Relaxed structures: Pnma Ir2Si(001) on Fm-3m Cu(111)

3 cells of Ir2Si(001) on 11 of Cu(111), with [110] along [2-31]; the film is strained by +1.3% and −4.6% in the plane and +2.8% along its normal. The learned potential PET-MAD placed the film on the substrate, for up to three pairs of terminations. DFT then relaxed up to 6 Å on each side of the interface, with the rest of the substrate held and the rest of the film rigid, and the same atoms of each slab alone.

The interface (66 Cu, 48 Ir and 24 Si atoms), relaxed in r2SCAN+rVV10:
138
Lattice="-1.262 6.5574 0 -8.8338 -2.1858 0 0 0 40.32" pbc="T T F"
Cu -7.571 -1.462 6.97
Cu -8.833 0.724 6.97
Cu -6.309 0.724 6.97
Cu -3.785 0.724 6.97
Cu -1.261 0.724 6.97
Cu -7.571 2.909 6.97
Cu -5.047 2.909 6.97
Cu -2.523 2.909 6.97
Cu -6.309 5.095 6.97
Cu -3.785 5.095 6.97
Cu -1.261 5.095 6.97
Cu -8.834 -0.734 8.997
Cu -6.31 -0.734 8.997
Cu -3.786 -0.734 8.997
Cu -7.572 1.452 8.997
Cu -5.048 1.452 8.997
Cu -2.524 1.452 8.997
Cu -8.834 3.638 8.997
Cu -6.31 3.638 8.997
Cu -3.786 3.638 8.997
Cu -1.262 3.638 8.997
Cu -2.524 5.824 8.997
Cu -8.829 -2.184 11.03
Cu -7.567 0.002 11.03
Cu -5.043 0.002 11.03
Cu -2.519 0.002 11.03
Cu -8.829 2.188 11.03
Cu -6.305 2.188 11.03
Cu -3.781 2.188 11.03
Cu -1.257 2.188 11.03
Cu -7.567 4.374 11.03
Cu -5.043 4.374 11.03
Cu -2.519 4.374 11.03
Cu -7.57 -1.429 13.061
Cu -8.827 0.72 13.08
Cu -6.285 0.735 13.096
Cu -3.792 0.733 13.099
Cu -1.254 0.717 13.089
Cu -7.563 2.917 13.067
Cu -5.047 2.907 13.119
Cu -2.518 2.905 13.072
Cu -6.317 5.086 13.075
Cu -3.784 5.095 13.083
Cu -1.252 5.091 13.055
Cu -8.834 3.72 15.044
Cu -3.826 -0.762 15.088
Cu -6.288 -0.713 15.148
Cu -2.508 1.434 15.124
Cu -7.548 1.477 15.085
Cu -3.735 3.606 15.127
Cu -1.258 3.609 15.114
Cu -2.457 5.764 15.111
Cu -8.842 -0.734 15.16
Cu -6.338 3.614 15.168
Cu -5.067 1.449 15.273
Cu -8.838 2.344 16.943
Cu -2.507 -0.166 16.962
Cu -7.551 0.102 17.082
Cu -4.957 4.254 17.056
Cu -3.704 2.092 17.233
Cu -7.667 4.425 17.203
Cu -0.028 0.08 17.316
Cu -1.219 2.244 17.301
Cu -2.456 4.327 17.327
Cu -4.973 -0.071 17.416
Cu -6.341 2.231 17.579
Ir -8.566 1.364 19.108
Ir -2.373 0.801 19.151
Ir -6.142 4.455 19.195
Si -6.923 -0.288 19.331
Si -4.502 2.792 19.378
Si -2.051 5.66 19.369
Ir -2.277 3.382 19.929
Ir -8.664 4.027 19.892
Ir -4.814 0.486 20.028
Ir -0.36 1.496 20.787
Ir -6.679 2.263 20.776
Ir -4.132 5.179 20.805
Si -2.482 0.892 21.628
Si -8.794 1.586 21.587
Si -6.268 4.516 21.645
Ir -6.718 -0.359 21.832
Ir -4.184 2.577 21.838
Ir -1.643 5.447 21.826
Ir -4.22 -0.102 22.959
Ir -1.685 2.803 22.969
Ir -8.001 3.524 22.966
Si -8.447 -1.355 23.175
Si -5.933 1.575 23.165
Si -3.386 4.482 23.194
Ir -1.746 0.201 23.968
Ir -8.057 0.926 23.973
Ir -5.532 3.848 23.978
Ir -6.166 -0.893 24.729
Ir -3.642 2.021 24.729
Ir -1.118 4.935 24.729
Si -4.036 -0.257 25.512
Si -1.512 2.657 25.512
Si -7.822 3.386 25.512
Ir -8.64 -1.208 25.744
Ir -6.116 1.706 25.744
Ir -3.592 4.621 25.744
Ir -2.308 0.735 26.889
Ir -8.618 1.463 26.889
Ir -6.094 4.378 26.889
Si -6.91 -0.219 27.115
Si -4.386 2.695 27.115
Si -1.862 5.609 27.115
Ir -4.78 0.416 27.901
Ir -2.256 3.33 27.901
Ir -8.566 4.059 27.901
Ir -0.349 1.507 28.621
Ir -6.659 2.236 28.621
Ir -4.135 5.15 28.621
Si -2.488 0.876 29.404
Si -8.798 1.605 29.404
Si -6.274 4.519 29.404
Ir -6.727 -0.349 29.678
Ir -4.204 2.566 29.678
Ir -1.68 5.48 29.678
Ir -4.201 -0.131 30.745
Ir -1.677 2.784 30.745
Ir -7.987 3.512 30.745
Si -8.452 -1.341 31.015
Si -5.928 1.574 31.015
Si -3.405 4.488 31.015
Ir -1.764 0.225 31.842
Ir -8.073 0.953 31.842
Ir -5.549 3.868 31.842
Ir -6.135 -0.901 32.579
Ir -3.611 2.014 32.579
Ir -1.087 4.928 32.579
Si -3.927 -0.295 33.214
Si -1.403 2.62 33.214
Si -7.713 3.348 33.214
Ir -8.56 -1.259 33.422
Ir -6.036 1.655 33.422
Ir -3.512 4.57 33.422

The strained slab of Pnma Ir2Si(001) alone (48 Ir and 24 Si atoms), relaxed in r2SCAN+rVV10:
72
Lattice="-1.262 6.5574 0 -8.8338 -2.1858 0 0 0 28" pbc="T T F"
Ir -2.324 0.755 6.878
Ir -8.634 1.484 6.878
Ir -6.11 4.398 6.878
Si -6.976 -0.212 7.04
Si -4.452 2.703 7.04
Si -1.928 5.617 7.04
Ir -4.801 0.44 7.691
Ir -2.277 3.354 7.691
Ir -8.586 4.083 7.691
Ir -0.335 1.499 8.467
Ir -6.645 2.228 8.467
Ir -4.121 5.142 8.467
Si -2.472 0.867 9.28
Si -8.782 1.596 9.28
Si -6.258 4.51 9.28
Ir -6.707 -0.353 9.535
Ir -4.183 2.561 9.535
Ir -1.659 5.476 9.535
Ir -4.197 -0.128 10.637
Ir -1.673 2.787 10.637
Ir -7.983 3.515 10.637
Si -8.432 -1.358 10.876
Si -5.908 1.557 10.876
Si -3.384 4.471 10.876
Ir -1.736 0.196 11.669
Ir -8.046 0.924 11.669
Ir -5.522 3.839 11.669
Ir -6.15 -0.899 12.415
Ir -3.626 2.016 12.415
Ir -1.103 4.93 12.415
Si -4.021 -0.262 13.198
Si -1.496 2.652 13.198
Si -7.806 3.381 13.198
Ir -8.624 -1.213 13.43
Ir -6.1 1.701 13.43
Ir -3.576 4.615 13.43
Ir -2.292 0.73 14.575
Ir -8.602 1.458 14.575
Ir -6.078 4.373 14.575
Si -6.895 -0.225 14.8
Si -4.371 2.69 14.8
Si -1.847 5.604 14.8
Ir -4.765 0.411 15.586
Ir -2.241 3.325 15.586
Ir -8.551 4.054 15.586
Ir -0.334 1.502 16.306
Ir -6.644 2.231 16.306
Ir -4.12 5.145 16.306
Si -2.473 0.871 17.09
Si -8.783 1.599 17.09
Si -6.259 4.514 17.09
Ir -6.712 -0.354 17.363
Ir -4.188 2.561 17.363
Ir -1.664 5.475 17.363
Ir -4.186 -0.136 18.431
Ir -1.662 2.778 18.431
Ir -7.972 3.507 18.431
Si -8.437 -1.346 18.701
Si -5.913 1.569 18.701
Si -3.389 4.483 18.701
Ir -1.748 0.22 19.527
Ir -8.058 0.948 19.527
Ir -5.534 3.862 19.527
Ir -6.119 -0.906 20.265
Ir -3.595 2.009 20.265
Ir -1.071 4.923 20.265
Si -3.911 -0.3 20.899
Si -1.388 2.615 20.899
Si -7.697 3.343 20.899
Ir -8.545 -1.264 21.108
Ir -6.021 1.65 21.108
Ir -3.497 4.565 21.108
